Relaxed crystal structures

RbErO2 (R-3m), relaxed in r2SCAN:
{"group": "R-3m", "cell": {"a": 3.435, "c": 19.493}, "sites": [["Rb", "3a", 0, 0, 0], ["Er", "3b", 0, 0, 0.5], ["O", "6c", 0, 0, 0.2247]]}

Er2Ge2O7 (C2/m), relaxed in r2SCAN:
{"group": "C2/m", "cell": {"a": 6.926, "b": 9.055, "c": 4.954, "beta": 102.29}, "sites": [["Er", "4g", 0, 0.3065, 0], ["Ge", "4i", 0.2305, 0, 0.4089], ["O", "2c", 0, 0, 0.5], ["O", "4i", 0.401, 0, 0.7255], ["O", "8j", 0.2402, 0.1599, 0.2118]]}

ErAlO3 (P63/mmc), relaxed in r2SCAN:
{"group": "P6_3/mmc", "cell": {"a": 3.41, "c": 11.386}, "sites": [["Er", "2a", 0, 0, 0], ["Al", "2c", "1/3", "2/3", 0.25], ["O", "2b", 0, 0, 0.25], ["O", "4f", "1/3", "2/3", 0.0911]]}

ErTaO4 (I41/amd), relaxed in r2SCAN:
{"group": "I4_1/amd", "origin": 2, "cell": {"a": 7.184, "c": 6.637}, "sites": [["Er", "4a", 0, 0.75, 0.125], ["Ta", "4b", 0, 0.25, 0.375], ["O", "16h", 0, 0.4445, 0.1933]]}
